Relaxed structures: amorphous SiO2/HfO2 with an oxide layer of 75% Te and 25% Mo

Each slab has the added oxide between SiO2 below and HfO2 above. Learned potentials melted, quenched and relaxed it. DFT then relaxed only its middle, for up to 12 steps.

A slab (Hf24Mo2O114Si24Te6), relaxed in r2SCAN:
170
Lattice="10.5 0 0 0 10.5 0 0 0 30" pbc="T T F"
O 6.931 1.698 5.093
O 6.355 4.455 5.323
O 7.755 9.486 5.318
O 8.863 3.273 5.442
O 6.727 7.056 5.593
Si 7.271 3.165 5.737
O 9.401 7.14 5.681
Si 6.895 0.259 5.895
O 0.881 2.665 5.931
O 5.298 10.439 5.897
O 4.234 6.1 6.008
Si 8.002 7.991 5.979
Si 5.842 5.8 6.138
O 1.516 6.285 6.146
O 3.029 1.208 6.515
O 3.01 3.944 6.538
Si 10.006 3.238 6.58
Si 2.876 5.554 6.731
Si 10.464 6.344 6.687
Si 2.219 2.569 6.849
O 10.113 4.796 7.026
Si 4.367 0.51 7.101
O 7.133 3.147 7.35
O 7.339 0.576 7.454
O 8.03 8.326 7.564
O 6.109 5.636 7.726
O 9.803 2.257 7.898
O 5.075 1.674 8.003
O 10.271 7.116 8.111
O 4.183 9.731 8.063
Si 6.678 1.872 8.221
O 2.779 5.827 8.331
O 1.797 2.549 8.429
Si 8.895 7.682 8.769
Si 0.395 1.948 9.063
Si 6.365 6.297 9.157
O 5.464 7.636 9.186
O 0.565 0.359 9.348
Si 4.976 9.168 9.393
O 7.939 6.592 9.45
O 6.856 2.359 9.742
O 9.405 8.836 9.793
Si 2.422 5.582 9.906
O 6.246 10.001 10.015
O 6.042 5.072 10.158
O 10.337 2.696 10.382
O 0.853 5.751 10.381
Si 0.183 9.646 10.379
O 3.038 4.207 10.576
O 3.234 6.783 10.583
O 3.878 9.301 10.564
Si 6.588 3.646 10.708
O 1.401 8.631 10.691
Si 2.883 8.228 11.19
O 8.028 3.838 11.392
Si 6.618 9.823 11.631
Si 9.509 3.229 11.674
O 5.366 3.307 11.724
O 10.412 10.313 11.809
Si 0.18 5.914 11.89
O 6.811 8.245 11.885
Si 3.844 3.898 11.966
O 7.9 0.169 12.11
O 9.409 6.937 12.068
O 5.374 0.087 12.404
O 10.288 4.434 12.362
Si 9.333 0.482 12.782
O 9.427 2.091 12.79
O 3.303 2.604 12.824
O 3.208 7.995 12.768
O 3.796 5.255 12.856
O 1.327 6.323 12.919
Te 7.772 6.961 13.208
Si 2.856 6.503 13.36
Mo 4.571 1.325 13.523
O 7.838 8.621 14.2
O 9.743 0.06 14.291
O 5.796 2.091 14.398
O 3.736 0.396 14.664
O 8.757 6.451 14.85
O 2.914 6.477 14.955
O 5.242 7.922 15.145
O 1.244 1.798 15.226
Te 9.761 1.136 15.923
Te 8.796 8.179 15.896
O 2.154 8.7 15.978
Mo 3.869 7.653 16.107
Te 1.886 3.301 16.237
O 8.155 10.289 16.345
O 0.263 10.36 16.88
O 3.436 2.69 17.078
Te 2.274 10.243 17.078
Te 6.337 0.504 17.201
O 7.548 7.68 17.154
O 7.364 2.041 17.448
O 0.464 2.862 17.387
O 4.131 6.499 17.387
O 4.103 9.07 17.466
O 6.616 9.806 18.675
O 1.888 9.378 18.759
O 5.304 1.294 18.853
O 5.747 3.907 19.105
O 2.184 4.033 19.095
O 9.204 4.003 19.114
O 9.34 6.742 19.135
O 9.323 9.224 19.128
O 2.19 1.475 19.163
O 2.134 6.846 19.197
Hf 3.934 7.802 19.234
O 9.296 1.501 19.256
Hf 3.906 2.854 19.291
O 5.78 6.998 19.296
Hf 7.642 8.005 19.309
Hf 7.58 2.862 19.368
Hf 0.45 2.817 19.481
Hf 0.421 8.01 19.566
O 4.039 9.48 20.391
Hf 5.768 0.147 20.576
Hf 9.232 0.086 20.642
Hf 5.75 5.365 20.626
Hf 2.251 0.176 20.652
Hf 2.22 5.363 20.657
Hf 9.211 5.374 20.661
O 3.976 4.258 20.833
O 0.467 4.248 20.941
O 7.469 4.262 20.923
O 7.435 9.434 20.893
O 7.35 1.529 20.958
O 0.565 9.465 20.953
O 0.535 1.489 21.121
O 4.003 1.513 21.056
O 0.46 6.761 21.145
O 3.934 6.76 21.058
O 7.57 6.763 21.053
O 2.232 0.37 22.758
O 5.735 0.371 22.758
O 9.23 0.365 22.755
O 2.227 5.619 22.756
O 5.733 5.622 22.753
O 9.236 5.615 22.754
O 2.233 2.896 22.947
O 5.732 2.897 22.944
O 2.233 8.146 22.947
O 5.732 8.148 22.945
O 9.234 8.142 22.947
O 9.232 2.891 22.95
Hf 0.483 1.777 23.239
Hf 3.982 1.78 23.239
Hf 7.481 1.778 23.24
Hf 0.482 7.026 23.24
Hf 3.981 7.031 23.236
Hf 7.481 7.029 23.235
Hf 2.232 4.363 24.338
Hf 5.733 4.364 24.335
Hf 9.233 4.362 24.338
Hf 2.233 9.613 24.34
Hf 5.733 9.614 24.338
Hf 9.232 9.611 24.338
O 0.48 0.403 24.71
O 3.983 0.405 24.71
O 7.483 0.405 24.714
O 0.48 5.653 24.715
O 3.981 5.655 24.706
O 7.482 5.656 24.706
O 0.484 3.212 24.765
O 3.983 3.214 24.764
O 7.479 3.215 24.765
O 0.483 8.462 24.766
O 3.984 8.463 24.766
O 7.481 8.463 24.762

A slab (Hf24Mo2O114Si24Te6), relaxed in r2SCAN:
170
Lattice="10.5 0 0 0 10.5 0 0 0 30" pbc="T T F"
O 0.493 5.216 5.003
O 2.573 7.153 5.191
O 10.473 7.84 5.446
O 10.097 2.412 5.606
Si 1.056 6.641 5.628
O 5.292 7.533 5.71
O 3.752 9.564 5.743
O 7.954 8.522 5.856
Si 0.107 3.94 5.995
Si 3.743 7.962 6.043
O 7.368 5.939 6.07
O 5.491 1.182 6.209
Si 6.806 7.455 6.326
O 10.063 10.273 6.333
Si 9.496 8.738 6.398
O 2.925 1.389 6.482
Si 4.159 0.345 6.635
O 8.011 1.134 6.743
Si 9.605 1.288 6.715
O 1.523 3.655 6.699
O 6.892 3.44 6.863
O 9.396 4.462 6.932
Si 6.64 1.864 7.14
Si 7.82 4.749 7.096
O 1.114 6.364 7.22
Si 2.595 2.684 7.372
O 3.295 7.754 7.607
O 3.906 3.559 7.691
O 6.683 7.696 7.938
O 9.544 8.254 7.959
O 10.08 1.79 8.209
O 5.128 5.672 8.159
O 4.412 10.347 8.171
Si 2.109 6.927 8.352
O 7.615 5.301 8.614
O 6.284 1.548 8.706
O 2.072 2.208 8.808
Si 4.027 4.717 8.812
Si 6.416 6.373 8.822
O 2.733 5.637 9.1
Si 5.245 0.462 9.429
O 1.258 7.849 9.363
Si 10.125 7.78 9.407
O 8.892 3.559 9.78
O 9.787 6.232 9.824
Te 9.127 1.708 9.852
O 4.637 4.124 10.195
Si 1.563 2.644 10.299
O 0.86 4.129 10.257
O 6.177 6.804 10.317
O 6.161 9.931 10.265
O 4.195 1.145 10.4
Si 9.884 4.737 10.445
O 9.612 8.819 10.527
O 0.266 1.646 10.698
O 2.551 2.514 11.488
Si 5.216 4.113 11.739
O 6.865 3.969 11.794
Si 6.027 6.824 11.934
Si 6.23 9.812 11.93
Si 3.908 1.464 12.019
O 9.425 4.748 11.993
Si 9.384 9.249 12.108
O 7.894 9.869 12.148
O 4.949 5.646 12.311
O 5.674 8.331 12.336
O 5.286 0.453 12.524
O 7.483 6.396 12.477
O 0.052 10.3 12.533
O 4.643 2.869 12.557
Si 7.93 4.848 12.689
O 2.762 0.548 12.858
O 9.701 7.916 13.029
O 1.956 8.618 13.072
Te 0.905 7.07 13.285
Si 1.496 10.205 13.348
O 8.059 4.464 14.227
O 7.137 9.437 14.628
O 1.169 10.432 14.909
O 6.56 6.652 15.009
O 0.934 6.951 15.088
O 3.151 3.987 15.712
O 9.014 0.754 15.808
Mo 7.39 5.45 15.825
O 6.147 3.88 16.008
Mo 7.54 10.076 16.133
Te 1.365 3.962 16.191
O 9.096 6.011 16.293
O 6.265 0.857 16.438
O 9.503 8.929 16.425
Te 0.168 10.481 16.606
Hf 0.077 7.224 17.044
O 1.38 2.471 17.302
Te 4.739 4.164 17.286
O 1.338 8.882 17.345
O 6.912 8.896 17.306
Te 4.531 0.44 17.411
O 1.359 5.514 17.359
O 6.815 5.755 17.507
O 4.338 2.308 17.568
O 3.058 0.396 18.834
O 8.462 10.455 18.919
O 5.555 0.13 18.975
O 2.978 3.953 19.141
O 5.676 4.091 19.095
O 0.249 7.194 19.053
O 8.157 7.409 19.237
O 0.589 0.422 19.307
O 2.783 7.353 19.292
O 0.398 3.88 19.355
O 5.592 7.441 19.366
Hf 1.675 2.21 19.455
Hf 6.824 5.849 19.548
Hf 1.754 9.143 19.467
Hf 7.091 9.125 19.492
Hf 1.739 5.575 19.618
Hf 9.478 0.403 20.617
O 8.498 2.146 20.615
O 8.457 5.402 20.659
Hf 4.457 0.469 20.79
O 3.155 2.091 20.83
Hf 4.399 3.809 20.761
Hf 4.22 7.427 20.799
Hf 9.549 7.362 20.761
Hf 9.58 3.718 20.854
O 3.205 9.275 20.884
O 3.218 5.587 21.031
O 0.495 8.952 21.07
O 8.442 9.12 21.085
O 0.516 2.124 21.223
O 5.612 2.132 21.243
O 5.716 5.605 21.239
O 0.484 5.734 21.234
O 5.749 9.261 21.2
O 4.566 0.382 22.879
O 9.817 0.379 22.875
O 4.566 3.885 22.881
O 9.818 3.88 22.871
O 4.565 7.381 22.882
O 9.815 7.379 22.872
O 1.846 0.378 23.079
O 7.096 0.378 23.065
O 1.847 3.877 23.075
O 7.096 3.878 23.067
O 1.846 7.38 23.077
O 7.093 7.376 23.073
Hf 0.733 2.128 23.36
Hf 5.981 2.127 23.357
Hf 0.734 5.628 23.357
Hf 5.979 5.626 23.364
Hf 0.732 9.127 23.36
Hf 5.981 9.128 23.359
Hf 3.32 0.378 24.467
Hf 8.567 0.376 24.457
Hf 3.319 3.878 24.468
Hf 8.569 3.875 24.456
Hf 3.319 7.378 24.469
Hf 8.57 7.374 24.458
O 4.616 2.131 24.833
O 9.864 2.131 24.831
O 4.616 5.629 24.843
O 9.865 5.625 24.828
O 4.618 9.13 24.837
O 9.865 9.124 24.831
O 2.174 2.128 24.892
O 7.423 2.126 24.88
O 2.173 5.629 24.888
O 7.424 5.624 24.886
O 2.175 9.129 24.891
O 7.424 9.129 24.881

A slab (Hf24Mo2O114Si24Te6), relaxed in r2SCAN:
170
Lattice="10.5 0 0 0 10.5 0 0 0 30" pbc="T T F"
O 1.396 0.926 5.158
O 4.021 1.155 5.2
O 2.792 8.955 5.205
O 6.609 2.054 5.354
O 0.823 3.657 5.464
Si 2.76 0.124 5.618
O 9.337 1.757 5.605
O 4.731 3.863 5.728
O 4.261 6.503 5.655
Si 0.438 2.083 5.848
Si 5.057 2.26 5.886
Si 2.963 7.455 6.036
O 1.676 6.366 6.053
O 9.622 5.495 6.265
Si 7.914 2.068 6.359
Si 0.707 5.04 6.402
Si 5.08 5.308 6.453
O 6.716 5.609 6.466
Si 8.201 5.135 7.035
O 8.079 3.522 7.063
O 2.84 0.066 7.238
O 0.707 1.94 7.43
O 7.493 1.018 7.549
O 5.08 1.998 7.499
O 3.342 8.028 7.513
O 5.368 9.921 7.812
O 1.086 4.467 7.914
O 4.499 5.243 7.983
Si 3.788 9.513 8.006
Si 6.01 0.874 8.228
O 8.447 5.785 8.492
Si 0.792 3.009 8.633
O 6.262 7.104 8.921
Si 5.034 6.082 9.262
Si 7.791 6.899 9.43
O 8.632 8.266 9.414
O 3.126 9.601 9.51
O 2.087 2.655 9.567
O 10.075 3.332 9.682
O 6.131 0.818 9.835
O 0.366 9.7 9.915
O 3.928 6.974 9.959
O 1.545 7.466 10.295
Si 1.816 9.086 10.327
O 5.536 5.089 10.449
Si 9.408 9.235 10.467
O 8.554 0.092 10.663
O 2.617 4.907 10.824
O 7.752 6.263 10.934
Si 2.706 6.505 10.909
Si 2.35 3.323 11.028
Si 7.035 0.419 11.139
Si 10.15 3.908 11.231
O 10.328 5.515 11.435
Si 6.403 5.692 11.684
O 3.507 2.542 11.846
O 0.972 3.196 11.88
O 9.537 8.416 11.879
O 2.106 9.465 11.885
O 6.601 9.573 11.965
O 6.964 1.735 12.059
O 8.903 3.379 12.059
O 3.05 7.009 12.41
O 5.888 7.009 12.467
O 6.634 4.44 12.651
Si 7.503 3.071 12.762
Te 9.549 6.766 12.86
Si 2.881 8.53 12.973
Si 5.881 8.549 13.017
O 4.381 9.127 13.096
O 0.744 7.106 13.524
Te 3.362 1.709 13.611
O 5.1 1.943 13.951
O 7.779 2.878 14.342
O 2.617 3.298 14.426
O 2.268 8.769 14.434
O 6.469 8.49 14.53
O 9.273 7.893 14.726
O 0.076 10.239 14.91
Mo 0.429 8.598 15.052
Te 1.009 3.68 15.487
Te 6.913 1.85 15.752
O 4.22 5.126 16.138
O 1.539 5.337 16.1
O 6.842 5.279 16.158
O 5.271 10.258 16.228
O 5.503 2.978 16.366
Te 3.198 6.67 16.382
Mo 6.432 9.022 16.378
O 7.846 9.99 16.452
O 0.892 8.163 16.723
O 1.373 2.508 16.83
O 8.195 2.617 16.849
Si 5.578 4.545 16.817
Te 8.584 5.754 16.986
O 4.88 7.627 16.994
O 7.858 7.507 17.096
O 2.881 6.591 18.255
O 5.453 4.455 18.421
O 7.918 4.824 18.516
O 9.778 6.585 18.518
O 6.364 9.311 18.55
O 2.994 1.329 18.699
O 9.982 1.362 18.707
O 10.147 3.85 18.71
O 6.416 1.757 18.792
O 2.863 3.844 18.818
O 2.844 9.043 18.827
Hf 8.391 2.599 18.933
O 9.874 9.106 18.883
Hf 1.228 2.53 18.989
Hf 1.066 7.982 18.953
Hf 4.549 2.585 19.114
O 6.389 6.895 19.136
Hf 4.642 7.897 19.09
Hf 8.153 7.899 19.208
Hf 6.428 0.142 20.227
Hf 9.861 5.201 20.204
Hf 6.434 5.259 20.23
O 1.15 6.394 20.229
Hf 9.938 0.049 20.29
Hf 2.817 5.19 20.269
Hf 2.918 10.491 20.27
O 8.198 1.168 20.449
O 4.416 6.399 20.422
O 1.21 1.135 20.513
O 4.661 1.157 20.568
O 8.271 6.446 20.635
O 4.72 3.85 20.728
O 8.118 3.833 20.678
O 1.14 3.855 20.74
O 1.145 9.11 20.709
O 4.721 9.168 20.687
O 8.038 9.207 20.734
O 2.905 5.025 22.381
O 6.399 5.027 22.381
O 9.902 5.028 22.38
O 2.907 10.277 22.382
O 6.397 10.277 22.383
O 9.897 10.277 22.38
O 2.904 2.495 22.571
O 6.406 2.497 22.573
O 9.902 2.497 22.569
O 2.901 7.747 22.581
O 6.396 7.746 22.582
O 9.897 7.748 22.584
Hf 1.153 3.611 22.858
Hf 4.654 3.613 22.858
Hf 8.153 3.611 22.86
Hf 1.149 8.859 22.864
Hf 4.649 8.864 22.87
Hf 8.146 8.86 22.867
Hf 2.901 1.024 23.965
Hf 6.401 1.025 23.967
Hf 9.9 1.024 23.963
Hf 2.9 6.271 23.97
Hf 6.396 6.271 23.971
Hf 9.898 6.27 23.97
O 1.149 4.971 24.336
O 4.65 4.974 24.34
O 8.15 4.973 24.338
O 1.149 10.225 24.337
O 4.65 10.229 24.346
O 8.147 10.225 24.339
O 1.15 2.167 24.383
O 4.652 2.171 24.384
O 8.154 2.169 24.389
O 1.149 7.414 24.392
O 4.646 7.418 24.398
O 8.145 7.415 24.394

A slab (Hf24Mo2O114Si24Te6), relaxed in r2SCAN:
170
Lattice="10.5 0 0 0 10.5 0 0 0 30" pbc="T T F"
O 1.267 0.123 5.162
O 2.345 2.781 5.334
O 0.49 7.967 5.267
O 6.557 0.323 5.356
O 9.202 10.196 5.403
O 3.813 0.568 5.474
O 9.549 5.747 5.655
Si 0.176 9.542 5.734
Si 2.338 1.19 5.792
O 1.743 5.409 5.819
O 5.148 8.707 5.763
O 7.135 4.186 5.98
O 4.388 4.452 6.047
Si 5.132 10.328 6.019
Si 0.481 6.482 6.052
O 7.004 6.656 6.076
Si 2.765 4.144 6.189
Si 7.849 10.387 6.287
Si 8.097 5.47 6.356
Si 6.256 7.944 6.694
Si 5.749 4.013 6.871
O 7.51 8.94 6.958
O 0.181 9.492 7.348
O 1.971 1.234 7.375
O 5.652 2.505 7.425
O 7.8 0.941 7.549
O 5.297 0.058 7.645
O 0.517 6.892 7.626
O 2.685 3.723 7.76
O 8.501 5.274 7.931
O 5.387 7.601 8.025
Si 6.307 1.23 8.196
O 5.978 4.854 8.261
Si 0.326 8.301 8.417
Si 2.272 2.344 8.505
Si 7.353 5.184 9.067
O 1.627 8.701 9.306
O 3.4 1.674 9.467
O 9.63 8.008 9.482
O 1.173 2.936 9.591
Si 5.654 7.395 9.583
O 6.431 1.277 9.786
O 7.064 6.606 9.767
O 7.742 4.137 10.219
O 4.423 6.579 10.21
O 5.916 8.798 10.35
O 2.45 5.023 10.876
Si 1.747 8.956 10.907
Si 3.199 1.274 11.036
Si 1.587 3.645 11.027
Si 9.642 7.901 11.118
O 2.471 10.352 11.194
Si 3.312 6.31 11.346
Si 6.203 1.231 11.392
O 2.494 7.684 11.547
O 0.282 8.956 11.584
O 4.633 1.143 11.722
O 9.962 6.427 11.722
O 8.255 8.382 11.709
O 2.439 2.488 11.78
Si 7.279 4.07 11.786
Si 6.736 8.848 11.757
O 6.796 2.564 12.029
O 0.337 3.991 11.957
O 6.148 5.178 12.054
O 6.795 10.42 12.142
Si 9.938 5.107 12.692
O 5.995 7.812 12.749
O 8.467 4.465 12.776
O 3.967 6.115 12.827
Si 5.574 6.273 13.108
O 10.358 5.367 14.241
O 2.473 0.281 14.533
Te 4.242 0.075 14.571
O 7.645 1.983 14.609
O 6.013 5.97 14.61
O 5.092 3.325 14.847
O 4.294 8.622 14.947
O 9.72 0.16 14.989
Te 2.764 7.419 15.347
Mo 8.245 0.77 15.63
Te 9.127 6.05 15.711
O 7.082 9.816 15.821
Mo 5.374 4.616 15.905
O 3.748 5.953 15.856
O 0.109 7.274 15.943
O 4.818 0.322 16.444
O 6.967 4.452 16.705
Te 1.185 2.451 16.866
O 2.477 8.142 17.03
O 2.711 1.424 17.085
O 9.439 4.936 17.137
Te 10.242 8.761 17.236
Te 5.7 9.3 17.184
O 8.581 1.424 17.284
O 8.503 7.893 17.255
O 1.768 4.12 17.365
O 4.499 4.12 17.369
O 0.865 1.892 18.671
O 4.294 6.515 18.731
O 0.065 7.719 18.745
O 4.206 9.651 18.683
O 6.654 10.073 18.66
Hf 7.807 4.449 18.766
Hf 3.189 4.725 18.785
O 6.882 6.317 18.858
O 6.599 2.698 18.964
O 1.632 9.74 19.032
O 9.178 9.755 19.001
Hf 2.873 0.878 19.12
O 1.886 6.191 19.155
Hf 2.869 7.981 19.195
Hf 8.156 1.164 19.339
O 3.483 2.793 19.385
Hf 8.373 7.657 19.416
O 9.108 3.051 19.5
O 9.154 5.756 19.741
Hf 5.514 6.333 20.399
Hf 0.295 2.596 20.52
Hf 5.287 2.838 20.49
Hf 0.411 6.324 20.498
Hf 0.192 9.668 20.502
Hf 5.498 9.764 20.491
O 4.368 0.896 20.597
O 4.312 4.697 20.574
O 4.328 8.081 20.706
O 9.594 0.933 20.789
O 6.823 4.513 20.806
O 6.901 8.078 20.827
O 6.89 0.905 20.929
O 1.66 1.022 20.913
O 1.21 4.409 20.867
O 1.658 8.029 20.947
O 9.59 8.003 21.006
O 0.471 2.745 22.586
O 5.717 2.75 22.591
O 0.462 6.248 22.59
O 5.714 6.244 22.576
O 0.464 9.739 22.592
O 5.717 9.74 22.585
O 2.995 2.743 22.785
O 8.244 2.747 22.779
O 2.988 6.244 22.778
O 8.242 6.247 22.789
O 2.992 9.742 22.779
O 8.243 9.748 22.792
Hf 1.88 0.993 23.071
Hf 7.131 0.997 23.075
Hf 1.878 4.494 23.069
Hf 7.128 4.497 23.07
Hf 1.874 7.994 23.073
Hf 7.13 7.996 23.07
Hf 4.463 2.744 24.174
Hf 9.714 2.746 24.169
Hf 4.465 6.243 24.161
Hf 9.713 6.245 24.177
Hf 4.463 9.741 24.167
Hf 9.715 9.745 24.179
O 0.508 0.996 24.542
O 5.756 0.993 24.543
O 0.507 4.497 24.541
O 5.757 4.5 24.542
O 5.756 7.99 24.538
O 3.317 0.992 24.598
O 8.568 1.002 24.603
O 3.316 4.495 24.595
O 8.566 4.494 24.599
O 0.507 7.996 24.551
O 3.316 7.994 24.594
O 8.565 7.997 24.604

A slab (Hf24Mo2O114Si24Te6), relaxed in r2SCAN:
170
Lattice="10.5 0 0 0 10.5 0 0 0 31" pbc="T T F"
O 7.506 3.908 5.497
O 5.923 6.235 5.687
O 10.264 2.8 5.774
Si 8.931 3.667 6.283
O 4.933 3.802 6.33
Si 6.281 4.722 6.258
O 3.517 6.931 6.316
O 5.306 8.948 6.329
O 1.143 0.468 6.404
O 2.437 2.69 6.411
O 4.754 1.205 6.622
O 9.44 5.187 6.593
Si 5.055 7.336 6.552
Si 0.943 2.064 6.69
O 1.452 8.335 6.811
Si 3.985 2.627 6.959
O 1.377 5.684 7.136
Si 2.263 7.018 7.319
Si 4.836 10.209 7.287
Si 1.723 9.815 7.389
O 8.547 2.899 7.666
O 6.855 5.044 7.747
O 3.308 9.922 7.714
Si 10.419 5.594 7.814
O 5.298 7.05 8.139
O 0.447 2.175 8.259
O 3.798 2.827 8.564
O 10.167 6.987 8.591
O 5.816 10.239 8.593
Si 6.586 6.3 8.732
Si 9.658 3 8.844
O 7.691 7.498 8.797
O 1.031 9.946 8.811
O 2.628 7.058 8.899
O 10.247 4.505 8.996
Si 9.083 7.739 9.524
O 9.328 9.324 9.746
O 9.043 2.304 10.119
Si 3.71 3.414 10.073
O 3.337 4.969 10.072
O 6.472 5.625 10.204
Si 0.311 9.838 10.21
Si 5.751 10.216 10.203
Si 2.633 6.373 10.374
O 7.181 0.165 10.784
O 4.548 0.707 10.806
O 2.461 2.678 10.797
O 5.427 8.762 10.838
O 0.52 0.736 10.949
O 5.187 3.392 10.86
O 9.237 7.028 10.971
O 1.217 6.154 11.169
O 0.845 8.672 11.199
Si 6.376 4.448 11.322
O 3.482 7.224 11.433
Si 1.327 1.926 11.709
Si 8.998 2.649 11.698
O 7.828 3.791 11.695
Si 0.174 7.274 11.715
O 0.07 2.934 12.118
Si 4.511 8.248 12.079
Si 7.552 0.115 12.372
O 8.51 1.407 12.616
Te 4.257 0.847 12.722
O 5.947 5.106 12.729
O 8.374 9.285 12.797
O 3.724 9.525 12.786
O 2.229 1.254 12.866
O 6.148 0.23 13.155
O 5.353 7.544 13.229
O 10.259 7.426 13.27
Si 6.258 6.328 13.761
O 7.784 6.853 13.837
Si 8.845 8.085 13.803
O 5.865 5.703 15.214
O 0.858 9.832 15.163
O 3.155 5.419 15.258
O 9.04 8.725 15.282
O 6.16 8.817 15.444
Te 4.634 4.216 15.558
O 3.034 8.114 15.554
O 10.183 3.161 15.852
Te 2.628 9.863 15.94
Te 9.77 0.015 15.978
O 2.434 2.635 16.159
O 6.394 3.06 16.177
Hf 2.799 6.438 16.901
O 0.879 7.223 16.904
Mo 0.948 2.975 16.985
Mo 5.719 8.672 17.068
O 0.612 1.015 17.252
O 4.362 4.71 17.366
O 4.664 7.291 17.419
O 1.441 4.759 17.474
Te 7.526 3.051 17.647
O 9.673 9.54 17.604
O 4.758 10.108 17.583
O 7.915 1.216 17.733
O 2.19 9.412 17.698
Te 9.803 7.436 17.784
O 7.164 8.727 18.136
O 0.194 3.063 18.884
O 6.077 3.066 18.923
O 2.839 6.271 19.136
O 9.948 5.95 19.218
Hf 1.117 10.333 19.192
O 2.804 1.068 19.268
O 6.301 5.91 19.292
O 0.065 8.349 19.41
Hf 8.052 10.214 19.406
O 2.908 3.728 19.506
Hf 4.759 4.635 19.455
O 9.818 0.625 19.608
Hf 1.191 4.772 19.578
O 6.223 0.464 19.652
Hf 4.288 10.203 19.68
O 2.487 9.155 20.282
O 4.897 8.393 20.37
O 8.105 8.435 20.524
O 8.168 3.139 20.63
Hf 6.463 7.104 20.776
Hf 3.043 7.339 20.821
Hf 6.47 2.121 20.879
Hf 9.915 2.219 20.853
Hf 2.826 2.296 20.935
Hf 9.708 7.151 20.907
O 4.79 3.3 21.05
O 1.032 3.497 21.221
O 1.167 6.286 21.25
O 1.174 0.867 21.278
O 4.605 5.998 21.288
O 8.078 0.698 21.362
O 4.431 0.782 21.37
O 8.153 6.022 21.395
O 2.873 1.966 22.995
O 6.374 1.969 22.995
O 9.874 1.964 22.996
O 2.872 7.213 22.979
O 6.37 7.217 22.978
O 9.876 7.213 22.982
O 2.873 4.684 23.18
O 6.375 4.688 23.182
O 9.877 4.684 23.178
O 2.873 9.938 23.186
O 6.375 9.942 23.19
O 9.873 9.938 23.186
Hf 1.123 0.552 23.478
Hf 4.623 0.552 23.477
Hf 8.125 0.554 23.48
Hf 1.126 5.8 23.461
Hf 4.623 5.8 23.46
Hf 8.127 5.8 23.459
Hf 2.874 3.215 24.577
Hf 6.375 3.218 24.577
Hf 9.876 3.218 24.577
Hf 2.872 8.459 24.568
Hf 6.373 8.46 24.568
Hf 9.873 8.461 24.57
O 1.127 7.164 24.938
O 4.622 7.163 24.936
O 8.122 7.165 24.932
O 1.127 1.919 24.954
O 4.625 1.918 24.953
O 8.125 1.92 24.954
O 1.124 4.362 24.996
O 4.623 4.361 24.993
O 8.127 4.363 24.992
O 1.121 9.606 24.999
O 4.622 9.604 24.997
O 8.124 9.606 25.001
